Relaxed structures: Fm-3m MgS(100) on R-3 MnTiO3(0001)

5 cells of MgS(100) on 3 of MnTiO3(0001), with [001] along [1-210]; the film is strained by +2.6% and −1.3% in the plane and −0.1% along its normal. The learned potential PET-MAD placed the film on the substrate, for up to three pairs of terminations. DFT then relaxed up to 6 Å on each side of the interface, with the rest of the substrate held and the rest of the film rigid, and the same atoms of each slab alone.

The interface (35 Mg, 24 Mn, 72 O, 35 S and 24 Ti atoms), relaxed in r2SCAN+rVV10:
190
Lattice="5.113 0 0 -2.5565 13.2839 0 0 0 48" pbc="T T F"
Mn 5.11 -0.001 6.647
Mn 2.553 4.427 6.647
Mn -0.003 8.855 6.647
O 1.883 0.045 6.923
O 4.13 1.61 6.922
O 1.65 2.772 6.925
O -0.673 4.473 6.923
O 1.573 6.038 6.922
O -0.906 7.201 6.925
O 1.883 8.901 6.923
O -0.983 10.465 6.922
O 1.65 11.629 6.925
Ti -0.003 2.952 7.723
Ti 2.553 7.38 7.723
Ti -0.003 11.808 7.723
Ti 2.554 1.476 8.24
Ti -0.003 5.904 8.24
Ti 2.553 10.332 8.24
O 0.862 1.614 9.093
O 3.524 2.873 9.092
O 0.726 4.368 9.092
O 3.418 6.042 9.093
O 0.967 7.301 9.092
O 3.283 8.796 9.092
O 0.862 10.47 9.093
O -1.589 11.729 9.092
O 0.726 13.224 9.092
Mn 0 0.001 10.024
Mn 2.556 4.429 10.024
Mn 0 8.857 10.024
Mn 0 2.953 10.595
Mn 2.556 7.381 10.595
Mn 0 11.809 10.595
O 1.557 0.114 11.494
O 4.236 1.292 11.494
O 1.876 3.023 11.494
O 4.114 4.542 11.494
O 1.679 5.72 11.494
O -0.68 7.45 11.494
O 1.557 8.969 11.494
O -0.877 10.148 11.494
O 1.876 11.878 11.494
Ti 2.557 1.476 12.326
Ti 0 5.904 12.326
Ti 2.557 10.332 12.326
Ti 0 0 12.875
Ti 2.557 4.428 12.875
Ti 0 8.856 12.875
O 3.433 0.184 13.708
O 0.999 1.363 13.708
O 3.237 2.882 13.708
O 0.877 4.612 13.708
O 3.556 5.79 13.708
O 0.68 7.309 13.708
O -1.679 9.04 13.708
O 0.999 10.218 13.708
O -1.876 11.737 13.708
Mn 0 2.952 14.607
Mn 2.557 7.38 14.607
Mn 0 11.808 14.607
Mn 2.557 1.476 15.309
Mn 0 5.904 15.309
Mn 2.557 10.332 15.309
O 4.433 1.546 16.208
O 1.557 3.066 16.208
O 4.236 4.244 16.208
O 1.876 5.974 16.208
O -0.999 7.494 16.208
O 1.679 8.672 16.208
O -0.68 10.402 16.208
O 1.557 11.921 16.208
O -0.877 13.1 16.208
Ti 0 0 17.041
Ti 2.557 4.428 17.041
Ti 0 8.856 17.041
Ti 0 2.952 17.59
Ti 2.557 7.38 17.59
Ti 0 11.808 17.59
O 0.68 1.405 18.422
O 3.433 3.136 18.422
O 0.999 4.314 18.422
O 3.237 5.834 18.422
O 0.877 7.564 18.422
O -1.557 8.742 18.422
O 0.68 10.261 18.422
O -1.679 11.992 18.422
O 0.999 13.17 18.422
Mn 2.55 1.473 19.249
Mn 0.008 5.907 19.334
Mn 2.556 10.332 19.274
Mn 2.599 4.426 19.997
Mn -0.028 8.859 20.025
Mn 2.56 13.259 19.996
O 1.895 0.03 20.822
O 4.13 1.62 20.792
O 1.889 8.901 20.796
O 1.671 2.824 20.892
O -0.863 7.146 20.891
O -1.01 10.484 20.879
O 1.655 11.628 20.883
O 1.626 5.926 20.995
O -0.728 4.496 21.095
Ti 2.572 7.461 21.743
Ti -0.012 2.85 21.786
Ti -0.002 11.8 21.806
Ti 2.532 1.422 22.139
Ti 2.545 10.396 22.212
Ti 0.087 5.916 22.315
O 0.864 1.54 22.902
O 0.984 7.388 22.924
O 3.24 8.842 22.935
O 0.876 10.433 23.029
O 0.689 13.228 22.991
O 3.578 2.657 23.076
O -1.609 11.708 23.138
Mn 2.779 4.427 23.313
O 3.596 6.254 23.332
O 0.762 4.437 23.359
Mn -0.085 8.848 23.706
Mn 5.043 0.02 23.801
Mg 3.522 6.707 25.42
Mg 0.804 4.21 25.472
S 0.999 1.365 25.795
S 3.435 4.131 25.787
S 1.026 6.895 25.815
S -1.295 9.432 25.838
S 1.237 12.106 25.841
Mg -1.263 11.958 25.942
Mg 3.516 1.579 25.953
Mg 1.313 9.508 26.101
S 1.017 4.1 28.323
Mg 1.047 1.481 28.389
S 3.608 1.487 28.43
Mg 3.579 4.2 28.408
Mg 1.069 6.721 28.351
S 3.627 6.781 28.395
S -1.401 12.068 28.439
Mg 1.161 12.134 28.431
Mg -1.379 9.353 28.46
S 1.167 9.465 28.495
S 1.094 1.467 31.007
Mg 3.651 1.467 31.007
Mg 1.094 4.124 31.007
S 3.651 4.124 31.007
S 1.094 6.781 31.007
Mg 3.651 6.781 31.007
S -1.462 9.437 31.007
Mg 1.094 9.437 31.007
Mg -1.462 12.094 31.007
S 1.094 12.094 31.007
Mg 1.094 1.467 33.595
S 3.651 1.467 33.595
S 1.094 4.124 33.595
Mg 3.651 4.124 33.595
Mg 1.094 6.781 33.595
S 3.651 6.781 33.595
Mg -1.462 9.437 33.595
S 1.094 9.437 33.595
S -1.462 12.094 33.595
Mg 1.094 12.094 33.595
S 1.094 1.467 36.182
Mg 3.651 1.467 36.182
Mg 1.094 4.124 36.182
S 3.651 4.124 36.182
S 1.094 6.781 36.182
Mg 3.651 6.781 36.182
S -1.462 9.437 36.182
Mg 1.094 9.437 36.182
Mg -1.462 12.094 36.182
S 1.094 12.094 36.182
S 3.65 1.464 38.738
S 1.094 4.12 38.738
S 3.65 6.777 38.738
S 1.094 9.434 38.738
S -1.463 12.091 38.738
Mg 1.094 1.468 38.816
Mg 3.65 4.125 38.816
Mg 1.094 6.781 38.816
Mg -1.463 9.438 38.816
Mg 1.094 12.095 38.816
Mg 3.649 1.468 41.238
Mg 1.092 4.125 41.238
Mg 3.649 6.782 41.238
Mg 1.092 9.438 41.238
Mg -1.464 12.095 41.238
S 1.093 1.464 41.42
S 3.65 4.121 41.42
S 1.093 6.778 41.42
S -1.463 9.435 41.42
S 1.093 12.091 41.42

The strained slab of Fm-3m MgS(100) alone (35 Mg and 35 S atoms), relaxed in r2SCAN+rVV10:
70
Lattice="5.113 0 0 -2.5565 13.2839 0 0 0 28.8" pbc="T T F"
S 1.101 1.456 6.56
S 3.657 4.113 6.56
S 1.101 6.77 6.56
S -1.456 9.427 6.56
S 1.101 12.083 6.56
Mg 3.657 1.458 6.747
Mg 1.1 4.115 6.747
Mg 3.657 6.771 6.747
Mg 1.1 9.428 6.747
Mg -1.456 12.085 6.747
Mg 1.101 1.458 9.179
S 3.658 1.458 9.243
S 1.101 4.114 9.243
Mg 3.658 4.115 9.179
Mg 1.101 6.772 9.179
S 3.658 6.771 9.243
Mg -1.455 9.429 9.179
S 1.101 9.428 9.243
S -1.455 12.085 9.243
Mg 1.101 12.085 9.179
S 1.102 1.461 11.813
Mg 3.658 1.461 11.813
Mg 1.102 4.118 11.813
S 3.658 4.118 11.813
S 1.102 6.775 11.813
Mg 3.658 6.775 11.813
S -1.455 9.431 11.813
Mg 1.102 9.431 11.813
Mg -1.455 12.088 11.813
S 1.102 12.088 11.813
Mg 1.102 1.461 14.4
S 3.658 1.461 14.4
S 1.102 4.118 14.4
Mg 3.658 4.118 14.4
Mg 1.102 6.775 14.4
S 3.658 6.775 14.4
Mg -1.455 9.431 14.4
S 1.102 9.431 14.4
S -1.455 12.088 14.4
Mg 1.102 12.088 14.4
S 1.102 1.461 16.987
Mg 3.658 1.461 16.987
Mg 1.102 4.118 16.987
S 3.658 4.118 16.987
S 1.102 6.775 16.987
Mg 3.658 6.775 16.987
S -1.455 9.431 16.987
Mg 1.102 9.431 16.987
Mg -1.455 12.088 16.987
S 1.102 12.088 16.987
S 3.658 1.458 19.543
S 1.101 4.114 19.543
S 3.658 6.771 19.543
S 1.101 9.428 19.543
S -1.455 12.085 19.543
Mg 1.102 1.462 19.621
Mg 3.658 4.119 19.621
Mg 1.102 6.776 19.621
Mg -1.455 9.432 19.621
Mg 1.102 12.089 19.621
Mg 3.656 1.462 22.044
Mg 1.1 4.119 22.044
Mg 3.656 6.776 22.044
Mg 1.1 9.433 22.044
Mg -1.456 12.089 22.044
S 1.101 1.458 22.226
S 3.657 4.115 22.226
S 1.101 6.772 22.226
S -1.456 9.429 22.226
S 1.101 12.085 22.226
